Relaxed surfaces of Cs9S32Sc20 (P-3m1)

Miller indices refer to the conventional cell with roughly a = 7.5 Å, c = 30.3 Å. A slab's termination, or an adsorbate's site, needn't be the most stable one. Unless it was free, the lattice is the bulk crystal's, which may come from another functional.

A (10-13) slab (18 Cs, 64 S and 40 Sc atoms), relaxed in r2SCAN+rVV10 with the first 61 atoms held:
122
Lattice="7.5305 0 0 3.7653 36.2369 0 0 0 26.2531" pbc="T T F"
S 1.885 5.523 10.936
S 5.646 5.523 10.936
Sc 3.765 3.79 11.115
Sc 7.531 3.789 11.117
S 1.876 1.899 11.191
S 5.655 1.899 11.191
Sc 3.765 36.153 11.203
Sc 7.531 36.217 11.256
Cs 3.765 8.3 11.427
Cs 7.531 8.299 11.427
S 5.66 34.535 11.46
S 9.401 34.535 11.46
S 1.883 14.615 11.604
S 5.648 14.615 11.604
Sc 3.765 12.837 11.755
Sc 7.531 12.837 11.755
S 1.883 11.058 11.905
S 5.648 11.058 11.905
S 5.636 27.375 12.05
S 9.425 27.375 12.05
Cs 3.765 17.374 12.082
Cs 7.531 17.375 12.083
S 5.655 23.775 12.319
S 9.406 23.775 12.319
Sc 3.765 25.694 12.254
Sc 7.531 25.757 12.307
Sc 3.765 21.884 12.395
Sc 7.531 21.884 12.393
S 5.646 20.15 12.574
S 9.415 20.15 12.574
S 3.765 3.758 13.679
S 7.531 3.76 13.684
S 3.765 0.132 13.945
S 7.531 0.127 13.933
Sc 1.881 2.028 13.862
Sc 5.649 2.028 13.862
Sc 5.657 34.384 13.96
Sc 9.404 34.384 13.96
Cs 1.883 6.538 14.171
Cs 5.648 6.538 14.171
S 7.531 32.747 14.196
S 3.765 32.763 14.223
S 3.765 12.855 14.349
S 7.531 12.855 14.349
Sc 1.883 11.076 14.5
Sc 5.648 11.076 14.5
Cs 3.765 29.195 14.5
S 3.765 9.297 14.65
S 7.531 9.297 14.65
Cs 1.883 15.614 14.828
Cs 5.648 15.614 14.828
S 3.765 25.626 14.776
S 7.531 25.642 14.803
Sc 5.657 24.005 15.039
Sc 9.404 24.005 15.039
Sc 5.647 20.125 15.137
Sc 9.414 20.125 15.137
S 3.765 22.026 15.066
S 7.531 22.021 15.054
S 3.765 18.392 15.315
S 7.531 18.394 15.32
S 3.765 7.21 8.095
S 7.531 7.213 8.098
Cs 1.883 10.221 8.202
Cs 5.648 10.221 8.202
S 3.765 3.671 8.392
S 7.531 3.674 8.389
Sc 1.881 5.597 8.497
Sc 5.649 5.597 8.497
S 3.765 0.139 8.675
S 7.531 0.139 8.652
Sc 1.886 1.766 8.737
Sc 5.645 1.766 8.737
S 3.765 16.368 8.751
S 7.531 16.369 8.753
Cs 5.647 19.231 8.78
Cs 9.414 19.231 8.78
S 7.531 28.719 8.812
S 3.765 28.86 9.034
S 3.765 12.915 9.088
S 7.531 12.915 9.087
Sc 1.883 14.718 9.157
Sc 5.648 14.718 9.157
S 3.765 25.384 9.539
S 7.531 25.373 9.597
Sc 5.621 27.445 9.564
Sc 9.44 27.445 9.564
S 3.765 21.91 9.739
S 7.531 21.904 9.729
Sc 5.656 23.603 9.877
Sc 9.405 23.603 9.877
Cs 7.531 31.585 10.702
Sc 3.765 0.287 16.382
Sc 7.531 0.283 16.376
S 1.879 1.984 16.523
S 5.651 1.984 16.523
Sc 7.531 32.618 16.673
Sc 3.765 32.703 16.708
S 5.654 34.745 16.685
S 9.407 34.745 16.685
Sc 3.765 9.19 17.097
Sc 7.531 9.19 17.097
S 1.883 10.994 17.168
S 5.648 10.994 17.168
S 5.624 31.279 17.226
S 9.438 31.279 17.226
Cs 3.765 4.669 17.457
Cs 7.531 4.67 17.468
S 1.883 7.538 17.499
S 5.648 7.538 17.499
Sc 3.765 22.15 17.523
Sc 7.531 22.143 17.51
S 5.648 23.767 17.594
S 9.413 23.767 17.594
Sc 3.765 18.316 17.756
Sc 7.531 18.314 17.759
S 5.647 20.239 17.861
S 9.414 20.239 17.861
Cs 3.765 13.688 18.052
Cs 7.531 13.688 18.053
S 1.883 16.7 18.156
S 5.648 16.7 18.156

A (0001) slab (18 Cs, 64 S and 40 Sc atoms), relaxed in r2SCAN+rVV10:
122
Lattice="7.5305 0 0 0 13.0432 0 0 0 46.8813" pbc="T T F"
Cs 0 13.017 8.445
S 0 2.143 11.045
S 3.765 2.159 11.013
S 1.882 5.421 11.022
S 5.648 5.421 11.022
S 0 8.707 11.022
S 3.765 8.706 11.03
S 1.869 11.973 11.054
S 5.661 11.973 11.054
Sc 0 6.52 12.228
Sc 3.765 6.521 12.231
Sc 3.765 0.017 12.308
Sc 1.895 3.257 12.267
Sc 5.636 3.257 12.267
Sc 1.881 9.778 12.27
Sc 5.649 9.778 12.27
Sc 0 0.002 12.415
S 1.893 1.098 13.938
S 5.637 1.098 13.938
S 0 4.343 13.914
S 3.765 4.348 13.916
S 1.883 7.6 13.914
S 5.648 7.6 13.914
S 0 10.853 13.935
S 3.765 10.869 13.922
Sc 0 2.161 15.481
Sc 3.765 2.158 15.481
Sc 1.881 5.426 15.474
Sc 5.649 5.426 15.474
Sc 0 8.706 15.477
Sc 3.765 8.704 15.476
Sc 1.882 11.96 15.483
Sc 5.649 11.96 15.483
S 1.882 3.267 16.839
S 5.649 3.267 16.839
S 0 6.519 16.828
S 3.765 6.521 16.826
S 1.885 9.776 16.842
S 5.646 9.776 16.842
S 0 13.042 16.85
S 3.765 13.039 16.853
Cs 1.883 1.089 19.447
Cs 5.647 1.089 19.447
Cs 0 4.347 19.446
Cs 3.765 4.348 19.444
Cs 1.883 7.604 19.443
Cs 5.648 7.604 19.443
Cs 0 10.867 19.446
Cs 3.765 10.868 19.446
S 0 2.174 22.025
S 3.765 2.174 22.025
S 1.883 5.434 22.024
S 5.648 5.434 22.024
S 0 8.695 22.024
S 3.765 8.695 22.024
S 1.883 11.956 22.025
S 5.648 11.956 22.025
Sc 0 0 23.441
Sc 3.765 0 23.441
Sc 1.883 3.261 23.441
Sc 5.648 3.261 23.441
Sc 0 6.522 23.44
Sc 3.765 6.522 23.44
Sc 1.883 9.782 23.441
Sc 5.648 9.782 23.441
S 1.883 1.087 24.857
S 5.648 1.087 24.857
S 0 4.347 24.856
S 3.765 4.348 24.856
S 1.883 7.608 24.857
S 5.648 7.608 24.857
S 0 10.87 24.858
S 3.765 10.87 24.858
Cs 0 2.174 27.437
Cs 3.765 2.174 27.436
Cs 1.882 5.432 27.434
Cs 5.648 5.432 27.434
Cs 0 8.697 27.436
Cs 3.765 8.698 27.435
Cs 1.883 11.961 27.439
Cs 5.648 11.961 27.439
S 1.884 3.254 30.042
S 5.647 3.254 30.042
S 0 6.526 30.029
S 3.765 6.523 30.031
S 1.88 9.789 30.04
S 5.65 9.789 30.04
S 0 0.001 30.055
S 3.765 0.002 30.053
Sc 1.884 1.096 31.407
Sc 5.647 1.096 31.407
Sc 0 4.363 31.4
Sc 3.765 4.361 31.401
Sc 1.883 7.605 31.398
Sc 5.647 7.605 31.398
Sc 0 10.861 31.405
Sc 3.765 10.859 31.405
S 1.872 5.424 32.944
S 5.658 5.424 32.944
S 3.765 8.712 32.947
S 0 2.173 32.966
S 3.765 2.178 32.967
S 0 8.695 32.959
S 1.882 11.965 32.967
S 5.648 11.965 32.967
Sc 3.765 6.52 34.466
Sc 1.871 3.265 34.614
Sc 5.66 3.265 34.614
Sc 0 6.505 34.573
Sc 1.884 9.787 34.611
Sc 5.647 9.787 34.611
Sc 0 0.001 34.65
Sc 3.765 0.002 34.653
S 3.765 4.378 35.836
S 1.896 7.592 35.828
S 5.634 7.592 35.828
S 1.883 1.101 35.86
S 5.648 1.101 35.86
S 0 4.363 35.869
S 0 10.859 35.851
S 3.765 10.858 35.859
Cs 3.765 6.547 38.437

A (10-12) slab (18 Cs, 64 S and 40 Sc atoms), relaxed in r2SCAN+rVV10 with the first 53 atoms held:
122
Lattice="7.5305 0 0 0 33.1732 0 0 0 29.6242" pbc="T T F"
Sc 1.884 16.641 12.435
Sc 5.647 16.641 12.435
S 1.895 27.68 12.42
S 5.636 27.68 12.42
S 0 9.341 12.86
S 3.765 9.341 12.861
Cs 1.883 12.141 12.876
Cs 5.648 12.141 12.876
S 0 14.965 12.901
S 3.765 14.962 12.897
Sc 1.883 7.612 13.303
Sc 5.648 7.612 13.303
S 0 0.262 13.709
S 3.765 0.259 13.705
Cs 1.883 3.082 13.73
Cs 5.648 3.082 13.73
S 0 5.882 13.746
S 3.765 5.882 13.746
S 1.87 20.717 14.186
S 5.66 20.717 14.186
Sc 1.881 31.756 14.171
Sc 5.649 31.756 14.171
S 0 29.893 14.556
S 3.765 29.9 14.568
Sc 0 19.092 14.666
Sc 3.765 19.163 14.708
Sc 1.891 27.945 14.911
Sc 5.639 27.945 14.911
S 1.89 17.21 15.048
S 5.641 17.21 15.048
Sc 0 15.358 15.435
Sc 3.765 15.358 15.434
S 0 26.39 15.438
S 3.765 26.37 15.414
S 1.883 8.059 15.859
S 5.648 8.059 15.859
Cs 0 10.858 15.874
Cs 3.765 10.859 15.874
S 1.88 13.678 15.899
S 5.65 13.678 15.899
Sc 0 6.33 16.301
Sc 3.765 6.33 16.301
Cs 0 22.916 16.301
Cs 0 1.801 16.729
Cs 3.765 1.8 16.729
S 1.883 4.6 16.744
S 5.648 4.6 16.744
S 1.88 32.154 16.704
S 5.65 32.154 16.704
S 0 19.443 17.165
S 3.765 19.463 17.189
Sc 0 30.474 17.168
Sc 3.765 30.474 17.169
S 1.915 23.033 8.087
S 5.615 23.033 8.087
Sc 3.765 21.668 8.803
Sc 0 21.795 8.856
S 1.875 19.677 9.113
S 5.656 19.677 9.113
Cs 0 13.461 9.345
Cs 3.765 13.459 9.343
Sc 0 17.973 9.723
Sc 3.765 17.979 9.732
S 1.882 10.611 9.765
S 5.648 10.611 9.765
S 1.887 16.273 9.821
S 5.644 16.273 9.821
Cs 0 4.435 10.245
Cs 3.765 4.435 10.244
Sc 0 9.043 10.429
Sc 3.765 9.044 10.429
Cs 3.765 25.245 10.479
S 1.883 1.428 10.628
S 5.648 1.428 10.628
S 1.883 7.251 10.657
S 5.648 7.251 10.657
S 3.765 21.985 11.271
S 0 22.056 11.308
Sc 0 33.075 11.294
Sc 3.765 33.077 11.291
S 1.878 31.147 11.51
S 5.652 31.147 11.51
Sc 1.858 20.446 11.73
Sc 5.672 20.446 11.73
S 0 18.508 12.12
S 3.765 18.514 12.138
Sc 0 29.34 12.177
Sc 3.765 29.381 12.195
Sc 1.892 17.805 17.428
Sc 5.638 17.805 17.428
S 1.887 28.6 17.474
S 5.644 28.6 17.474
Sc 3.765 26.615 17.894
Sc 0 26.687 17.928
S 0 15.982 18.08
S 3.765 15.977 18.09
Sc 1.883 14.048 18.314
Sc 5.647 14.048 18.314
S 1.868 25.093 18.404
S 5.663 25.093 18.404
S 0 6.697 18.945
S 3.765 6.697 18.945
S 0 12.525 18.975
S 3.765 12.521 18.97
Sc 1.883 4.905 19.175
Sc 5.648 4.905 19.175
Cs 1.882 9.514 19.373
Cs 5.648 9.514 19.373
S 0 3.34 19.841
S 3.765 3.339 19.84
S 0 30.871 19.762
S 3.765 30.873 19.772
Sc 1.887 29.162 19.874
Sc 5.643 29.162 19.874
Cs 1.882 0.503 20.297
Cs 5.648 0.503 20.297
S 0 27.498 20.494
S 3.765 27.486 20.456
Sc 1.879 25.413 20.899
Sc 5.652 25.413 20.899
S 0 24.281 21.82
S 3.765 24.332 21.869

A (10-12) slab (18 Cs, 64 S and 40 Sc atoms), relaxed in r2SCAN+rVV10:
122
Lattice="7.5305 0 0 0 33.1732 0 0 0 28.3727" pbc="T T F"
Cs 1.883 7.997 7.704
Cs 5.649 8.126 8.025
Sc 1.884 12.085 8.394
S 3.778 10.785 8.509
S 7.519 10.785 8.509
S 0.001 5.276 8.588
S 3.766 5.281 8.592
S 1.858 25.705 9.047
S 5.675 25.707 9.048
Sc 1.884 3.818 9.379
Sc 5.648 3.826 9.399
S 3.769 1.962 9.582
S 7.529 1.958 9.59
Sc 0.001 24.385 9.819
Sc 3.767 24.502 9.869
S 1.89 22.405 10.105
S 5.643 22.405 10.105
Sc 1.89 0.176 10.163
Sc 5.643 0.176 10.164
S 0.001 31.711 10.222
S 3.766 31.709 10.209
Cs 3.793 16.192 10.262
Cs 7.505 16.192 10.266
S 1.884 13.271 10.47
S 1.881 18.984 10.597
S 5.652 18.991 10.598
Sc 0.003 20.688 10.62
Sc 3.765 20.684 10.614
S 5.649 13.256 10.691
Cs 0.002 28.144 10.942
Sc 3.876 11.494 11.123
Sc 7.422 11.493 11.123
Cs 0.023 7.082 11.53
Cs 3.745 7.081 11.533
S 1.884 9.845 11.586
S 5.649 9.765 11.57
S 1.883 4.192 11.801
S 5.65 4.214 11.829
Sc 3.769 2.479 12.268
Sc 7.529 2.481 12.267
S 0.001 24.682 12.298
S 3.766 24.702 12.344
S 1.89 0.66 12.598
S 5.643 0.66 12.6
Sc 3.766 31.87 12.737
Sc 1.892 23.123 12.755
Sc 5.641 23.123 12.755
Sc 0.002 31.936 12.771
S 0.001 21.122 13.039
S 3.766 21.119 13.025
S 1.874 30.276 13.134
S 5.659 30.277 13.133
Sc 1.886 19.181 13.247
Sc 5.647 19.182 13.249
Cs 1.883 14.678 13.537
S 0.001 17.487 13.536
S 3.767 17.487 13.538
Cs 5.649 14.671 13.631
S 0.002 11.897 13.708
S 3.765 11.898 13.709
Sc 1.884 10.186 14.129
Sc 5.649 10.166 14.244
Cs 1.884 5.681 14.741
S 0 8.455 14.664
S 3.767 8.455 14.665
S 0.002 2.865 14.834
S 3.766 2.865 14.837
Cs 5.649 5.674 14.836
Sc 1.882 1.17 15.124
Sc 5.651 1.171 15.126
S 1.894 23.249 15.239
S 5.639 23.249 15.239
S 0.001 32.407 15.348
S 3.767 32.403 15.334
Sc 3.767 21.59 15.602
Sc 0.001 21.655 15.636
Sc 1.876 30.403 15.618
Sc 5.657 30.402 15.617
S 1.878 19.692 15.773
S 5.655 19.692 15.774
S 0.001 28.824 16.029
Sc 0.003 17.873 16.105
Sc 3.764 17.871 16.105
S 3.766 28.843 16.075
S 1.884 16.138 16.544
S 5.648 16.161 16.572
S 5.649 10.508 16.787
S 1.884 10.587 16.803
Cs 3.788 13.27 16.843
Cs 7.51 13.271 16.839
Sc 0.11 8.858 17.25
Sc 3.657 8.859 17.25
Cs 3.767 25.381 17.431
S 1.883 7.096 17.682
S 1.887 1.361 17.775
S 5.646 1.368 17.776
Sc -0.001 32.841 17.759
Sc 3.768 32.837 17.752
S 5.649 7.081 17.902
Cs 0.028 4.16 18.111
Cs 3.74 4.16 18.107
Sc 1.878 20.176 18.208
Sc 5.655 20.176 18.209
S 0.001 21.816 18.164
S 3.767 21.814 18.151
S 1.877 31.12 18.268
S 5.655 31.12 18.268
Sc 0.002 29.024 18.504
Sc 3.766 29.141 18.554
S 0.004 18.39 18.791
S 3.763 18.394 18.783
Sc 1.883 16.527 18.974
Sc 5.65 16.534 18.994
S 1.909 27.818 19.325
S 5.624 27.82 19.326
S 0.001 15.071 19.78
S 3.766 15.076 19.785
S 0.013 9.567 19.864
S 3.754 9.567 19.863
Sc 5.649 8.267 19.978
Cs 1.884 12.226 20.348
Cs 5.649 12.355 20.668

A (11-21) slab (27 Cs, 96 S and 60 Sc atoms), relaxed in r2SCAN+rVV10 with the first 65 atoms held:
183
Lattice="13.0432 0 0 6.5216 30.7329 0 0 0 27.4268" pbc="T T F"
S 7.601 26.749 11.738
S 14.123 26.746 11.763
S 8.695 12.808 11.927
S 15.217 12.808 11.927
Sc 6.522 14.213 12.1
Sc 13.043 14.213 12.1
S 4.348 15.619 12.274
S 10.869 15.619 12.274
S 11.963 1.681 12.438
S 5.442 1.678 12.462
Sc 3.256 2.892 12.609
Sc 9.777 2.894 12.591
Cs 8.695 18.179 12.59
Cs 15.217 18.18 12.59
S 1.091 4.542 12.81
S 7.613 4.544 12.797
S 6.524 20.762 12.909
S 13.043 20.766 12.909
Sc 5.434 6.082 12.992
Sc 11.956 6.082 12.995
Sc 10.868 22.114 13.076
Sc 17.391 22.113 13.076
S 3.262 7.434 13.158
S 9.784 7.434 13.163
S 8.695 23.664 13.267
S 15.225 23.653 13.266
Cs 7.609 10.016 13.479
Cs 14.13 10.016 13.479
Sc 13.043 25.221 13.459
Sc 6.511 25.302 13.469
S 10.884 26.516 13.619
S 17.391 26.544 13.623
S 5.435 12.577 13.795
S 11.956 12.577 13.795
Sc 3.261 13.983 13.969
Sc 9.782 13.983 13.969
Cs 13.043 29.349 13.969
S 7.609 15.388 14.142
S 14.13 15.388 14.142
S 2.174 1.421 14.315
S 8.681 1.449 14.319
Sc 6.522 2.744 14.478
Sc 13.053 2.663 14.468
Cs 5.435 17.949 14.458
Cs 11.956 17.949 14.459
S 4.34 4.312 14.672
S 10.869 4.301 14.671
S 9.781 20.531 14.775
S 16.303 20.531 14.779
Sc 2.174 5.852 14.862
Sc 8.697 5.851 14.862
Sc 7.609 21.883 14.943
Sc 14.131 21.883 14.945
S 6.522 7.199 15.028
S 13.041 7.203 15.029
S 5.431 23.423 15.127
S 11.952 23.421 15.141
Cs 4.348 9.785 15.348
Cs 10.869 9.786 15.348
Sc 9.788 25.071 15.347
Sc 16.309 25.073 15.329
S 7.601 26.284 15.5
S 14.123 26.287 15.475
S 8.695 12.347 15.664
S 15.217 12.346 15.664
Cs 14.988 16.866 6.79
Cs 8.358 17.19 7.11
S 8.576 13.523 7.977
S 15.069 13.519 7.973
S 4.665 15.908 8.247
S 11.16 15.952 8.281
S 5.224 3.573 8.357
S 11.78 2.273 8.665
Cs 7.639 10.313 8.722
Cs 14.191 10.314 8.725
Sc 6.524 14.476 8.761
Sc 13.028 14.52 8.767
S 6.251 21.368 9.006
S 12.765 21.733 8.957
S 14.038 5.042 9.14
S 3.549 7.553 9.139
S 7.861 4.983 9.155
S 10.039 7.775 9.232
S 11.024 25.686 9.214
Sc 9.726 3.317 9.294
Sc 3.025 3.604 9.27
Sc 5.472 6.033 9.409
Sc 10.796 22.996 9.607
S 8.444 24.029 9.586
S 15.313 24.037 9.617
S 17.526 26.68 9.622
Sc 11.999 6.421 9.653
Sc 17.317 22.535 9.723
Sc 13.239 25.345 10.018
Sc 6.509 25.491 10.036
S 5.389 12.894 10.149
S 11.918 12.915 10.139
Sc 3.258 14.402 10.087
Sc 9.786 14.418 10.082
Cs 12.016 18.643 10.156
Cs 5.366 18.427 10.318
S 7.676 15.878 10.42
S 14.208 15.892 10.414
Cs 18.85 29.747 10.484
S 2.105 1.799 10.57
Sc 12.973 3.106 10.645
S 8.542 1.747 10.663
Sc 6.486 3.226 10.718
Sc 2.263 6.382 11.028
Sc 8.772 6.413 11.007
S 9.757 21.068 10.967
Sc 7.517 22.185 11.019
S 10.862 4.726 11.071
S 16.189 20.889 11.069
Sc 14.034 22.272 11.077
S 4.259 4.739 11.165
S 6.569 7.611 11.159
S 13.162 7.773 11.293
Cs 4.253 10.072 11.288
Cs 10.79 10.185 11.409
S 5.416 23.845 11.534
Sc 16.371 25.592 11.534
S 12.021 23.832 11.614
Sc 9.784 25.42 11.56
Sc 6.626 13.866 15.792
Sc 13.161 13.878 15.794
S 5.358 1.148 16.182
S 11.799 1.136 16.15
S 4.425 15.088 16.201
S 10.949 15.054 16.225
S 7.488 4.153 16.319
Sc 3.157 2.392 16.408
Sc 9.719 2.583 16.382
S 1.054 4.108 16.372
Cs 8.705 17.607 16.606
S 6.418 20.147 16.644
Cs 15.23 17.728 16.655
S 13.002 20.306 16.768
S 15.327 23.2 16.768
Sc 5.534 5.743 16.881
Sc 12.012 5.768 16.856
S 3.335 7.109 16.911
Sc 10.8 21.512 16.932
Sc 17.297 21.527 16.925
S 8.715 23.216 16.863
S 9.791 6.947 16.975
Sc 13.097 24.704 17.227
Sc 6.604 24.836 17.296
S 11.041 26.189 17.281
S 17.473 26.149 17.372
Cs 7.213 28.967 17.435
Sc 3.171 13.418 17.582
Sc 9.667 13.389 17.605
Sc 12.942 2.435 17.818
Cs 7.49 9.789 17.839
Sc 6.278 2.587 17.874
Cs 13.981 9.999 17.998
S 7.584 14.62 18.043
S 14.126 14.631 18.046
Sc 2.182 5.387 18.16
S 1.962 1.344 18.326
S 4.267 3.981 18.338
Sc 8.7 4.984 18.303
Sc 7.59 21.503 18.274
S 11.086 3.973 18.362
S 10.69 11.421 18.523
S 4.253 11.479 18.493
Sc 14.118 21.885 18.514
Sc 9.855 24.613 18.64
S 8.48 2.336 18.748
S 9.541 20.094 18.682
Sc 16.555 24.33 18.657
S 16.013 20.282 18.762
S 5.536 22.879 18.787
S 11.718 22.939 18.778
S 13.328 6.707 18.912
S 6.854 6.516 18.971
Cs 5.45 17.507 18.997
Cs 12.039 17.568 19.018
S 7.799 25.66 19.273
S 14.36 24.333 19.588
Cs 4.205 8.363 20.049
Cs 10.548 8.26 20.068

A (11-20) slab (27 Cs, 96 S and 60 Sc atoms), relaxed in r2SCAN+rVV10 with the first 61 atoms held:
183
Lattice="13.0432 0 0 0 30.5013 0 0 0 25.8055" pbc="T T F"
Cs 0 0 11.955
S 8.695 2.826 11.955
S 2.16 2.854 11.955
Sc 6.532 4.077 11.955
Sc 0 4.16 11.955
S 4.348 5.728 11.955
S 10.861 5.739 11.955
Sc 2.175 7.29 11.955
Sc 8.695 7.291 11.955
S 0 8.648 11.955
S 6.519 8.652 11.955
Cs 4.348 11.255 11.955
Cs 10.869 11.254 11.955
S 2.174 13.835 11.955
S 8.695 13.834 11.955
Sc 0 15.251 11.955
Sc 6.522 15.251 11.955
S 4.348 16.667 11.955
S 10.869 16.667 11.955
Cs 2.174 19.247 11.955
Cs 8.695 19.246 11.955
S 6.524 21.849 11.955
S 0 21.853 11.955
Sc 4.348 23.211 11.955
Sc 10.868 23.211 11.955
S 2.182 24.762 11.955
S 8.695 24.773 11.955
Sc 0 26.342 11.955
Sc 6.511 26.424 11.955
S 10.884 27.647 11.955
S 4.348 27.675 11.955
S 11.963 2.854 13.826
Sc 3.256 4.077 13.847
Sc 9.777 4.077 13.829
S 1.091 5.739 13.845
S 7.613 5.739 13.831
Sc 5.434 7.29 13.837
Sc 11.956 7.29 13.839
S 3.262 8.652 13.836
S 9.784 8.652 13.84
Cs 1.087 11.254 13.838
Cs 7.609 11.254 13.838
S 5.435 13.835 13.838
S 11.956 13.835 13.838
Sc 3.261 15.251 13.838
Sc 9.782 15.251 13.838
S 1.087 16.667 13.838
S 7.609 16.667 13.838
Cs 5.435 19.247 13.838
Cs 11.956 19.247 13.838
S 3.26 21.849 13.84
S 9.781 21.849 13.836
Sc 1.088 23.211 13.839
Sc 7.609 23.211 13.837
S 5.431 24.762 13.831
S 11.952 24.762 13.845
Sc 3.266 26.424 13.829
Sc 9.788 26.424 13.847
S 1.08 27.647 13.826
S 5.442 2.854 13.85
S 7.601 27.647 13.85
Cs 4.338 11.251 7.412
Cs 10.883 11.293 7.406
Cs 2.16 19.208 7.406
Cs 8.705 19.251 7.412
S 1.937 4.312 7.638
S 11.106 26.19 7.638
S 0.249 8.417 7.972
S 6.756 8.607 8.039
S 1.981 13.925 7.997
S 8.513 13.945 7.986
S 4.53 16.556 7.986
S 11.062 16.576 7.997
S 6.287 21.895 8.039
S 12.794 22.084 7.972
S 8.395 3.019 8.067
S 4.648 27.482 8.067
S 4.55 5.834 8.257
S 10.732 5.801 8.277
S 2.311 24.701 8.277
S 8.494 24.667 8.257
Sc 2.162 6.893 8.401
Sc 10.881 23.608 8.401
Sc 0 15.251 8.503
Sc 6.522 15.251 8.499
Sc 6.41 4.24 8.601
Sc 12.788 4.43 8.556
Sc 8.705 7.266 8.592
Sc 4.338 23.235 8.592
Sc 0.255 26.071 8.556
Sc 6.634 26.261 8.601
Cs 6.522 0 9.107
Cs 1.091 11.19 9.791
Cs 11.953 19.312 9.791
Sc 5.487 7.441 9.941
Sc 12.034 7.402 9.936
Cs 7.634 11.296 9.859
Sc 3.255 15.246 9.879
Sc 9.788 15.256 9.879
Cs 5.41 19.205 9.859
Sc 1.009 23.099 9.936
Sc 7.556 23.06 9.941
Sc 9.655 3.977 9.957
Sc 3.155 4.275 10.043
S 3.29 8.639 9.966
S 5.363 13.767 10.042
S 11.888 13.761 10.04
S 1.155 16.741 10.04
S 7.68 16.735 10.042
S 9.753 21.862 9.966
Sc 9.888 26.226 10.043
Sc 3.388 26.524 9.957
S 5.214 2.829 10.143
S 11.893 2.782 10.06
S 9.88 8.791 10.055
S 3.163 21.711 10.055
S 1.15 27.72 10.06
S 7.829 27.672 10.143
S 7.593 5.739 10.217
S 5.451 24.762 10.217
S 0.967 5.793 10.289
S 12.077 24.708 10.289
S 10.769 5.758 15.494
S 2.274 24.743 15.494
S 2.011 2.735 15.635
S 4.331 5.735 15.587
S 8.712 24.766 15.587
S 11.032 27.766 15.635
S 8.641 2.791 15.741
S 6.632 8.787 15.734
S 6.411 21.714 15.734
S 4.402 27.711 15.741
Cs 6.522 0 15.824
Sc 6.441 4.086 15.795
Sc 13.001 4.2 15.755
Sc 8.79 7.4 15.845
S 0.045 8.613 15.841
S 2.104 13.769 15.753
S 8.627 13.755 15.753
S 4.416 16.746 15.753
S 10.939 16.733 15.753
S 12.998 21.888 15.841
Sc 4.254 23.101 15.845
Sc 0.042 26.301 15.755
Sc 6.602 26.415 15.795
Sc 2.25 7.418 15.86
Cs 4.374 11.293 15.939
Sc 0 15.251 15.908
Sc 6.522 15.251 15.918
Cs 8.669 19.208 15.939
Sc 10.793 23.083 15.86
Cs 10.881 11.174 16.007
Cs 2.162 19.328 16.007
Sc 3.198 4.121 17.183
Sc 5.457 7.264 17.203
Sc 7.586 23.237 17.203
Sc 9.845 26.38 17.183
Sc 9.54 4.428 17.255
Sc 9.789 15.239 17.292
Sc 3.255 15.262 17.292
Sc 3.504 26.073 17.255
Sc 11.986 6.85 17.39
Sc 1.058 23.651 17.39
S 1.335 5.767 17.512
S 7.508 5.838 17.534
S 5.535 24.663 17.534
S 11.708 24.734 17.512
S 5.271 3.048 17.688
S 7.772 27.454 17.688
S 10.076 8.37 17.82
S 3.503 8.6 17.758
S 5.244 13.948 17.808
S 11.771 13.92 17.794
S 1.272 16.582 17.794
S 7.799 16.554 17.808
S 9.54 21.902 17.758
S 2.967 22.132 17.82
S 11.738 4.292 18.155
S 1.305 26.209 18.155
Cs 1.083 11.241 18.381
Cs 7.621 11.308 18.389
Cs 5.423 19.193 18.389
Cs 11.96 19.26 18.381
